Relaxed structures from a DFT study of one Ru atom on free-standing pristine monolayer 1T-SnS2

They can include metastable forms and reference structures, such as a clean host or a free molecule. Learned potentials proposed many of the starting structures, and made any amorphous part.

A slab (RuS32Sn16), relaxed in r2SCAN+rVV10:
49
Lattice="14.6204 0 0 -7.3102 12.6617 0 0 0 17" pbc="T T F"
S 1.034 2.71 6.824
S 11.713 2.696 6.846
S 6.362 11.965 6.847
S 4.591 2.642 7.03
S 8.208 2.647 7.05
S 2.754 5.824 7.03
S 4.567 8.953 7.05
S 2.726 12.128 7.029
S -0.913 5.842 7.053
S 6.429 5.824 7.063
S 10.071 5.816 7.115
S -2.754 8.963 7.101
S 0.899 8.959 7.052
S 8.243 8.983 7.115
S -4.537 12.119 7.053
S -0.932 12.129 7.052
Sn 13.69 1.575 7.684
Sn 2.782 1.587 8.474
Sn 6.394 1.577 8.515
Sn 10.013 1.568 8.495
Sn 0.936 4.785 8.474
Sn 4.586 4.761 8.504
Sn 8.234 4.753 8.543
Sn 2.734 7.917 8.515
Sn 6.403 7.923 8.543
Sn 0.891 11.068 8.512
Sn 4.536 11.056 8.495
Sn -2.722 4.758 8.569
Sn -4.56 7.921 8.593
Sn -0.916 7.919 8.55
Sn -6.38 11.094 8.569
Sn -2.739 11.078 8.55
S 2.748 3.699 9.933
S 4.593 0.525 9.994
S 8.209 0.532 9.973
S 10.048 3.631 9.994
S 6.398 3.693 9.978
S 0.921 6.884 9.994
S 4.568 6.863 9.978
S 8.219 6.858 10.024
S -0.919 10.023 10.007
S 2.735 10.012 9.973
S 6.339 10.055 9.995
S 1.022 0.649 10.101
S -0.756 3.73 10.101
S -2.736 6.872 10.05
S -4.556 10.025 10.05
S 11.636 0.389 10.176
Ru 13.617 1.533 10.15

A slab (RuS32Sn16), relaxed in r2SCAN+rVV10:
49
Lattice="14.6204 0 0 -7.3102 12.6617 0 0 0 17" pbc="T T F"
S 4.684 2.707 6.239
S 8.182 2.706 6.24
S 6.432 5.737 6.241
S 0.879 2.667 6.38
S 11.987 2.667 6.379
S -0.878 5.79 6.376
S 2.764 5.833 6.358
S 10.099 5.833 6.357
S -2.737 9.009 6.376
S 0.979 9.009 6.376
S 4.561 9.05 6.38
S 8.302 9.051 6.38
S -4.563 12.093 6.381
S -0.879 12.142 6.358
S 2.806 12.09 6.379
S 6.431 12.156 6.387
Sn 2.906 1.68 7.64
Sn 9.959 1.679 7.642
Sn 6.432 7.789 7.643
Sn 6.432 1.588 7.784
Sn 4.589 4.78 7.784
Sn 8.275 4.78 7.784
Sn -0.879 1.62 7.853
Sn -2.695 4.785 7.857
Sn 0.938 4.785 7.858
Sn -4.516 7.938 7.858
Sn -0.879 7.936 7.851
Sn 2.759 7.939 7.858
Sn -6.348 11.094 7.854
Sn -2.699 11.085 7.858
Sn 0.942 11.085 7.858
Sn 4.591 11.094 7.852
S 6.432 3.716 9.215
S 4.626 0.564 9.266
S 8.235 0.563 9.267
S 2.8 3.727 9.266
S 10.064 3.73 9.267
S -0.878 3.753 9.337
S -2.745 6.858 9.327
S 0.988 6.858 9.328
S 4.602 6.853 9.268
S 8.261 6.853 9.268
S -4.501 10.028 9.337
S 2.744 10.028 9.337
S -0.879 10.091 9.328
S 0.718 0.417 9.603
S 12.146 0.417 9.606
S 6.431 10.314 9.607
Ru 6.432 12.158 10.761

A slab (RuS32Sn16, net moment 2 μB), relaxed in r2SCAN+rVV10:
49
Lattice="14.6204 0 0 -7.3102 12.6617 0 0 0 17" pbc="T T F"
S -4.382 12.025 6.549
S -2.704 8.869 6.809
S 0.966 8.937 6.807
S -0.81 12.151 6.809
S 0.772 2.619 6.902
S 4.569 2.602 6.851
S 8.198 2.65 6.922
S -0.917 5.759 6.897
S 2.739 5.772 6.863
S 6.393 5.805 6.911
S 10.027 5.818 6.921
S 4.594 8.984 6.863
S 8.254 8.986 6.851
S 2.778 12.157 6.897
S 6.344 12.265 6.903
S 11.855 2.651 7.006
Sn 2.675 1.531 8.048
Sn -6.384 11.161 8.052
Sn -2.628 11.013 8.152
Sn -0.86 7.88 8.297
Sn 2.758 7.903 8.303
Sn 0.969 11.047 8.297
Sn 6.361 1.558 8.352
Sn 9.992 1.589 8.415
Sn 0.919 4.736 8.38
Sn 4.541 4.751 8.366
Sn 8.203 4.76 8.389
Sn 11.843 4.795 8.415
Sn 6.379 7.935 8.366
Sn -4.566 7.955 8.352
Sn 4.582 11.079 8.379
Sn 13.609 1.638 8.555
S 2.751 3.618 9.737
S -0.814 9.965 9.703
S 6.466 10.052 9.737
S 8.148 0.499 9.823
S 6.351 3.669 9.82
S 0.951 6.847 9.795
S -2.756 6.938 9.823
S 4.562 6.862 9.812
S 8.222 6.908 9.82
S 2.77 9.996 9.794
S 4.649 0.222 9.881
S 11.731 0.491 9.91
S 10.003 3.72 9.87
S -0.957 3.839 9.91
S -4.267 10.108 9.88
Ru -5.077 12.43 9.86
S 0.463 0.79 10.451

A slab (RuS32Sn16), relaxed in r2SCAN+rVV10:
49
Lattice="14.6204 0 0 -7.3102 12.6617 0 0 0 17" pbc="T T F"
S 0.763 2.678 6.82
S 4.62 2.659 6.805
S 2.731 5.795 6.83
S -2.695 8.877 6.832
S 8.231 8.914 6.809
S 0.944 8.95 6.81
S 4.571 8.981 6.831
S -4.352 12.008 6.78
S -0.811 12.138 6.83
S 6.286 12.242 6.822
S 8.19 2.645 6.927
S -0.933 5.779 6.865
S 6.399 5.802 6.868
S 10.028 5.83 6.928
S 2.753 12.161 6.865
S 11.856 2.651 6.968
Sn 2.691 1.785 8.03
Sn 8.022 11.02 8.036
Sn -2.556 10.972 8.237
Sn 0.888 4.781 8.33
Sn 4.562 4.784 8.322
Sn -0.873 7.876 8.303
Sn 2.742 7.912 8.277
Sn 6.361 7.901 8.324
Sn 0.966 11.061 8.303
Sn 4.526 11.084 8.331
Sn 6.361 1.547 8.391
Sn 10.004 1.595 8.398
Sn 8.208 4.757 8.384
Sn 11.845 4.783 8.398
Sn -4.556 7.962 8.394
Sn 13.636 1.623 8.491
Ru -4.932 12.345 9.39
S 2.735 3.71 9.723
S 6.377 10.02 9.727
S 8.196 0.5 9.827
S 6.346 3.698 9.81
S -2.731 6.896 9.828
S 0.945 6.853 9.783
S 4.549 6.868 9.785
S 8.194 6.898 9.812
S -0.791 9.952 9.755
S 2.76 9.999 9.783
S 4.724 0.287 9.905
S 11.774 0.494 9.859
S 10.014 3.714 9.86
S -0.937 3.801 9.859
S -4.284 10.011 9.906
S 0.601 0.707 10.22

A slab (RuS32Sn16), relaxed in r2SCAN+rVV10:
49
Lattice="14.6204 0 0 -7.3102 12.6617 0 0 0 17" pbc="T T F"
S 0.938 2.639 6.735
S 4.67 2.686 6.714
S 2.758 5.788 6.733
S 0.911 8.956 6.71
S -4.546 12.138 6.736
S -0.909 12.141 6.733
S 8.255 2.65 6.755
S -0.937 5.776 6.768
S 6.432 5.81 6.756
S 10.046 5.792 6.778
S -2.769 8.946 6.769
S 4.597 8.943 6.767
S 6.359 12.101 6.752
S 2.741 12.155 6.765
S 11.881 2.632 6.867
S 8.228 8.963 6.875
Ru 0.874 0.493 8.115
Sn 6.463 1.57 8.212
Sn 0.925 4.685 8.186
Sn 4.6 4.796 8.212
Sn -0.904 7.909 8.189
Sn 2.734 7.905 8.178
Sn -2.781 11.105 8.186
Sn 0.912 11.062 8.177
Sn 4.607 11.091 8.198
Sn 9.992 1.567 8.267
Sn 3.046 1.748 8.276
Sn 8.23 4.741 8.259
Sn -2.762 4.79 8.272
Sn -4.534 7.86 8.274
Sn 6.362 7.855 8.27
Sn 13.384 1.736 8.592
Sn 8.205 10.707 8.607
S 0.921 6.833 9.637
S -0.922 10.027 9.637
S 2.745 10.016 9.637
S 4.681 0.54 9.728
S 8.207 0.505 9.702
S 6.404 3.687 9.683
S 10.037 3.69 9.728
S 2.816 3.768 9.727
S 4.549 6.839 9.703
S 8.223 6.831 9.73
S -2.723 6.858 9.725
S -0.948 3.836 9.838
S -4.449 9.906 9.844
S 11.705 0.477 9.858
S 6.271 9.883 9.863
S 1.047 0.601 10.29

A slab (RuS32Sn16, net moment 2 μB), relaxed in r2SCAN+rVV10:
49
Lattice="14.6204 0 0 -7.3102 12.6617 0 0 0 17" pbc="T T F"
S -4.736 11.977 5.895
S -0.609 12.191 6.517
S 4.607 2.681 6.65
S 8.355 2.772 6.827
S 0.663 2.898 6.833
S 2.777 5.885 6.947
S 1.019 8.943 6.964
S 2.873 12.14 7.02
S 11.865 2.743 7.057
S 6.47 5.922 7.069
S -0.966 5.957 7.08
S -2.838 8.831 7.129
Sn -2.817 11.235 7.101
S 4.767 9.014 7.177
S 6.667 12.227 7.232
S 10.037 6.011 7.266
S 8.373 9.294 7.751
Sn 2.628 1.735 7.853
Sn 6.496 1.618 7.971
Ru -5.704 12.068 8.064
Sn 4.57 4.776 8.346
Sn 10.056 1.605 8.434
Sn 0.895 4.835 8.414
Sn 0.978 11.026 8.412
Sn 8.229 4.757 8.514
Sn 2.811 7.957 8.491
Sn 13.645 1.662 8.571
Sn -2.754 4.823 8.568
Sn -0.85 8.022 8.575
Sn 4.704 11.156 8.591
Sn 6.434 7.908 8.762
Sn -4.57 7.952 9.078
S -3.387 12.367 9.125
S 2.776 3.502 9.647
S 8.026 0.571 9.695
S 6.283 3.473 9.709
S -0.792 10.099 9.838
S 1.014 6.84 9.946
S 2.794 10.072 9.936
S 11.763 0.609 10.021
S 10 3.656 9.971
S -0.892 3.779 9.976
S 4.528 6.747 9.988
S 0.832 0.651 10.066
S -2.603 6.842 10.146
Sn 8.272 10.732 10.092
S 8.123 6.635 10.214
S 6.052 9.895 10.501
S -4.625 9.471 11.105

A slab (RuS32Sn16), relaxed in r2SCAN+rVV10:
49
Lattice="14.6204 0 0 -7.3102 12.6617 0 0 0 17" pbc="T T F"
S -4.261 11.956 6.781
S 0.626 2.653 7.096
S -2.722 8.863 7.141
S 0.948 8.949 7.141
S -0.814 12.17 7.143
S 6.238 12.377 7.095
S 8.199 2.665 7.219
S 11.751 2.712 7.245
S -0.928 5.767 7.173
S 2.768 5.765 7.193
S 6.411 5.794 7.218
S 10.016 5.81 7.218
S 4.614 8.965 7.191
S 2.764 12.164 7.173
S 4.582 2.644 7.279
S 8.226 8.953 7.275
Ru 1.274 0.32 7.613
Sn -2.676 11.04 8.51
Sn 0.896 4.702 8.61
Sn -0.883 7.88 8.601
Sn 2.754 7.906 8.618
Sn 0.957 11.069 8.602
Sn 4.6 11.117 8.608
Sn 6.434 1.579 8.673
Sn 9.994 1.602 8.697
Sn 4.6 4.763 8.682
Sn 8.219 4.751 8.725
Sn 11.834 4.787 8.698
Sn -4.547 7.882 8.67
Sn 6.399 7.88 8.678
Sn 13.516 1.692 8.761
Sn 2.938 1.643 8.972
Sn 8.27 10.876 8.966
S -0.895 10.012 10.032
S 8.209 0.501 10.136
S 0.933 6.835 10.073
S -2.727 6.885 10.135
S 4.563 6.864 10.135
S 2.772 10.019 10.073
S 4.675 0.42 10.182
S 11.772 0.525 10.168
S 0.691 0.655 10.219
S 2.73 3.75 10.197
S 6.391 3.683 10.173
S 10.017 3.713 10.191
S -0.966 3.787 10.169
S 8.23 6.869 10.171
S -4.424 9.984 10.18
S 6.342 10.005 10.193

A slab (RuS32Sn16, net moment 2 μB), relaxed in r2SCAN+rVV10:
49
Lattice="14.6204 0 0 -7.3102 12.6617 0 0 0 17" pbc="T T F"
S 0.911 1.567 6.753
S 6.397 5.852 6.91
S 10.048 5.852 6.91
S 8.221 9.25 6.885
Ru -6.399 11.568 6.912
S -4.163 12.061 6.937
S 5.985 12.061 6.937
S 4.601 2.663 6.987
S 8.222 2.653 7.011
S 11.843 2.663 6.987
S -0.836 5.796 7.016
S 2.66 5.796 7.017
S -2.667 9.008 7.034
S 4.491 9.008 7.034
S 0.912 8.998 7.113
S -0.854 12.149 7.118
S 2.677 12.148 7.118
Sn 2.79 1.48 8.422
Sn 13.654 1.479 8.422
Sn 4.592 4.772 8.383
Sn 8.222 4.797 8.385
Sn 11.852 4.771 8.383
Sn -4.597 7.998 8.352
Sn 6.42 7.998 8.352
Sn 6.41 1.623 8.517
Sn 10.034 1.623 8.517
Sn -0.931 7.94 8.511
Sn 2.755 7.94 8.512
Sn 0.912 4.937 8.635
Sn -2.664 11.087 8.627
Sn 0.912 11.137 8.598
Sn 4.487 11.087 8.628
Sn -6.398 11.168 9.347
S -0.879 3.654 9.807
S 2.702 3.654 9.807
S 8.222 6.904 9.824
S 6.401 3.783 9.902
S 10.044 3.783 9.902
S -2.772 6.858 9.872
S 4.596 6.858 9.873
S 4.604 0.594 10.028
S 8.222 0.604 10.037
S 11.839 0.594 10.028
S 0.912 6.927 10.061
S -0.893 10.013 10.058
S 2.716 10.013 10.059
S 0.912 0.751 10.247
S -4.446 9.943 10.16
S 6.269 9.942 10.161

A slab (RuS32Sn16, net moment 2 μB), relaxed in r2SCAN+rVV10:
49
Lattice="14.6204 0 0 -7.3102 12.6617 0 0 0 17" pbc="T T F"
S 8.138 2.685 6.24
S 6.391 5.712 6.242
S 4.639 2.682 6.252
S 0.839 2.65 6.385
S 11.943 2.644 6.382
S -0.915 5.768 6.378
S 2.727 5.811 6.361
S 10.061 5.811 6.358
S -2.774 8.988 6.376
S 0.945 8.988 6.375
S 4.527 9.027 6.383
S 8.261 9.024 6.381
S -4.597 12.068 6.383
S -0.914 12.122 6.36
S 2.77 12.074 6.382
S 6.395 12.135 6.386
Sn 9.916 1.661 7.636
Sn 6.394 7.764 7.641
Sn 2.863 1.655 7.661
Sn 6.391 1.566 7.79
Sn 4.549 4.757 7.79
Sn 8.235 4.758 7.786
Sn -0.916 1.599 7.852
Sn -2.732 4.764 7.858
Sn 0.9 4.763 7.862
Sn -4.552 7.917 7.859
Sn -0.916 7.914 7.852
Sn 2.721 7.917 7.858
Sn -6.384 11.072 7.851
Sn -2.736 11.062 7.86
Sn 0.906 11.063 7.858
Sn 4.556 11.073 7.854
S 6.395 3.695 9.22
S 4.599 0.535 9.277
S 8.205 0.545 9.266
S -0.918 3.731 9.339
S 2.762 3.717 9.278
S 10.026 3.703 9.265
S -2.785 6.836 9.329
S 0.951 6.838 9.33
S 4.57 6.836 9.268
S 8.221 6.834 9.268
S -4.539 10.005 9.338
S 2.708 10.006 9.337
S -0.915 10.07 9.329
S 0.682 0.396 9.603
S 12.111 0.393 9.604
S 6.398 10.292 9.606
Ru 6.398 12.136 10.76

A slab (RuS32Sn16, net moment 2 μB), relaxed in r2SCAN+rVV10:
49
Lattice="14.6204 0 0 -7.3102 12.6617 0 0 0 17" pbc="T T F"
S 8.235 8.818 6.834
S -4.433 12.2 6.835
S 6.207 12.244 6.753
S 4.593 2.65 6.937
S 8.167 2.671 6.931
S 6.397 5.775 6.936
S 0.877 2.7 6.971
S 2.678 5.839 6.958
S 4.496 8.967 6.969
S -0.984 5.85 7.095
S 10.071 5.826 7.122
S 0.838 9.006 7.094
S -0.924 12.106 7.122
S 11.899 2.584 7.19
S -2.776 8.988 7.17
S 2.797 12.144 7.189
Sn 8.152 11.121 7.65
Sn 2.779 1.653 8.37
Sn 9.89 1.676 8.357
Sn 4.523 4.774 8.397
Sn 6.353 7.845 8.368
Sn 6.37 1.581 8.483
Sn 0.89 4.78 8.48
Sn 8.212 4.773 8.483
Sn 2.702 7.918 8.479
Sn -0.795 1.572 8.579
Sn -2.745 4.779 8.613
Sn -0.952 7.935 8.61
Sn 9.996 7.975 8.642
Sn 4.638 10.982 8.575
Sn -2.822 11.096 8.642
Sn 0.886 11.066 8.612
S 6.375 3.705 9.881
S 2.764 3.752 9.879
S 4.529 6.809 9.878
S 4.578 0.611 9.961
S 8.274 0.591 9.977
S 10.021 3.618 9.978
S -0.914 3.731 10.01
S 8.155 6.809 9.961
S 0.904 6.864 9.985
S 2.709 10.005 10.009
S 1.189 0.841 10.062
S -2.778 6.881 10.086
S 6.261 9.629 10.06
S -0.952 10.044 10.086
S -4.808 10.161 10.112
Ru 7.809 11.318 10.086
S 5.5 12.651 10.247

A slab (RuS32Sn16, net moment 2 μB), relaxed in r2SCAN+rVV10:
49
Lattice="14.6204 0 0 -7.3102 12.6617 0 0 0 17" pbc="T T F"
S 6.394 12.354 6.549
S 0.979 2.724 6.809
S 11.809 2.724 6.808
S -0.916 5.869 6.808
S 4.565 2.613 6.923
S 8.223 2.613 6.922
S 2.779 5.827 6.898
S 10.01 5.827 6.899
S 4.654 8.859 6.904
S 8.134 8.858 6.904
S -2.771 8.986 6.864
S 0.939 8.986 6.864
S -0.916 12.134 6.912
S -4.601 12.155 6.85
S 2.77 12.155 6.851
S 6.394 5.778 7.008
Sn 8.144 11.051 8.049
Sn -0.916 1.718 8.149
Sn 4.645 11.051 8.05
Sn -2.744 4.815 8.298
Sn 0.912 4.815 8.297
Sn -0.916 7.937 8.305
Sn 2.7 1.568 8.352
Sn 6.394 1.562 8.39
Sn 10.088 1.568 8.351
Sn 4.543 4.697 8.416
Sn 8.245 4.697 8.417
Sn -4.578 7.928 8.382
Sn 2.746 7.928 8.381
Sn -2.754 11.057 8.366
Sn 0.923 11.057 8.366
Sn 6.394 7.804 8.558
S -0.916 3.812 9.703
S -4.631 10.074 9.737
S 2.8 10.074 9.737
S 4.524 0.503 9.821
S 8.265 0.504 9.82
S 2.677 3.644 9.824
S 10.112 3.644 9.824
S -2.734 6.9 9.796
S 0.902 6.9 9.796
S -0.916 10.019 9.812
S 0.688 0.753 9.879
S 12.102 0.752 9.878
S 6.394 3.641 9.871
S 4.462 6.752 9.912
S 8.327 6.752 9.912
Ru 6.396 11.551 9.858
S 6.395 9.508 10.451

A slab (RuS32Sn16), relaxed in r2SCAN+rVV10:
49
Lattice="14.6204 0 0 -7.3102 12.6617 0 0 0 17" pbc="T T F"
S 6.386 12.186 6.705
S 0.986 2.75 7.223
S 11.808 2.748 7.227
S 4.513 8.82 7.182
S 8.276 8.813 7.171
S -4.417 12.167 7.176
S 2.595 12.16 7.191
S -0.914 5.813 7.304
S 2.75 5.79 7.299
S 10.043 5.788 7.297
S -2.728 8.959 7.284
S 0.901 8.959 7.29
S -0.912 12.149 7.289
S 4.558 2.633 7.367
S 8.237 2.631 7.368
S 6.396 5.81 7.367
Sn -6.086 10.892 8.459
Sn 4.26 10.888 8.493
Sn -0.911 1.938 8.595
Sn -0.915 7.914 8.748
Sn 10.076 7.857 8.745
Sn -2.683 11.084 8.743
Sn 2.696 1.559 8.814
Sn 6.397 1.59 8.821
Sn 10.098 1.558 8.817
Sn 4.575 4.742 8.825
Sn 8.218 4.742 8.824
Sn 0.949 4.799 8.769
Sn 11.843 4.798 8.769
Sn 2.715 7.856 8.752
Sn 6.396 7.96 8.811
Sn 0.854 11.084 8.75
Ru 6.4 12.115 8.887
S 4.568 0.498 10.242
S 8.224 0.5 10.247
S -0.914 3.757 10.228
S -2.733 6.877 10.245
S 0.901 6.875 10.248
S 4.546 6.869 10.247
S 8.249 6.871 10.243
S -4.554 10.015 10.161
S -0.918 10.009 10.238
S 2.714 10.009 10.179
S 0.929 0.545 10.261
S 11.867 0.542 10.262
S 2.723 3.704 10.256
S 6.397 3.69 10.295
S 10.069 3.705 10.257
S 6.394 9.99 10.257

A slab (RuS32Sn16, net moment 2 μB), relaxed in r2SCAN+rVV10:
49
Lattice="14.6204 0 0 -7.3102 12.6617 0 0 0 17" pbc="T T F"
S 0.742 2.866 6.205
S 4.747 2.731 6.346
S -0.962 5.878 6.521
S 2.775 5.918 6.471
S 10.061 5.744 6.627
S 6.46 5.832 6.585
S -2.755 8.951 6.641
S 0.913 9.026 6.615
S 11.968 2.53 6.703
S 8.232 2.574 6.677
S 4.617 9.012 6.668
S 8.242 8.963 6.738
S -0.942 12.103 6.687
S 2.752 12.122 6.709
S 6.43 12.033 6.751
S -4.64 12.09 6.812
Sn 2.685 2.004 7.327
Sn 0.903 4.856 7.872
Sn -2.692 4.668 8.047
Sn 4.595 4.845 7.952
Sn 2.75 7.959 8.042
Sn 6.34 1.542 8.108
Sn 8.239 4.684 8.095
Sn 10.09 7.805 8.139
Sn -0.911 7.915 8.064
Sn 6.408 7.885 8.137
Sn 0.908 11.08 8.148
Sn -0.669 1.488 8.197
Sn 10.103 1.554 8.162
Sn -2.755 10.991 8.17
Sn 4.581 11.085 8.193
Sn 8.186 10.906 8.347
Ru 1.903 0.465 9.176
S 2.747 3.741 9.248
S 4.271 0.42 9.549
S -0.771 3.714 9.452
S 6.306 3.676 9.491
S -2.671 6.74 9.541
S 0.938 6.846 9.466
S 4.553 6.836 9.521
S 8.165 0.519 9.614
S 11.956 0.528 9.639
S 10.079 3.668 9.572
S 8.216 6.753 9.578
S -0.894 9.966 9.595
S 2.734 10.007 9.599
S -4.497 9.802 9.664
S 6.338 9.905 9.712
S 0.58 0.592 10.795

A slab (RuS32Sn16), relaxed in r2SCAN+rVV10:
49
Lattice="14.6204 0 0 -7.3102 12.6617 0 0 0 17" pbc="T T F"
S 6.285 12.459 6.205
S 4.412 8.798 7.337
S 2.607 12.127 7.289
S 8.204 2.637 7.401
S 11.916 2.572 7.361
S -0.923 5.768 7.428
S 6.355 5.76 7.405
S 10.013 5.852 7.387
S 0.817 8.924 7.421
S 1.002 2.526 7.548
S 4.568 2.612 7.534
S 2.673 5.685 7.459
S -2.804 9.039 7.509
S 7.98 9.175 7.452
S -0.943 12.138 7.478
Ru 6.835 11.249 7.824
S -4.528 12.154 7.752
Sn 4.398 11.028 8.655
Sn 13.746 1.323 8.803
Sn 10.061 1.577 8.807
Sn 11.879 4.69 8.839
Sn 6.312 7.884 8.831
Sn 4.57 4.748 8.936
Sn 8.22 4.755 8.852
Sn 2.665 7.828 8.861
Sn -0.963 7.87 8.904
Sn 9.988 7.943 8.893
Sn 0.893 11.056 8.862
Sn 6.438 1.6 8.957
Sn 0.868 4.666 8.953
Sn -2.647 11.106 9.047
Sn 2.827 1.646 9.128
Sn -6.062 11.339 9.674
S 6.321 10.065 10.19
S 11.806 0.449 10.25
S 8.283 0.509 10.332
S -0.964 3.563 10.297
S 10.045 3.679 10.292
S -2.794 6.821 10.322
S 8.181 6.87 10.313
S 2.743 10.007 10.263
S 6.443 3.724 10.385
S 0.865 6.822 10.372
S 4.546 6.863 10.36
S -0.859 9.985 10.414
S 4.683 0.557 10.528
S 2.781 3.773 10.479
S -4.401 9.918 10.654
S 1.024 0.791 10.795
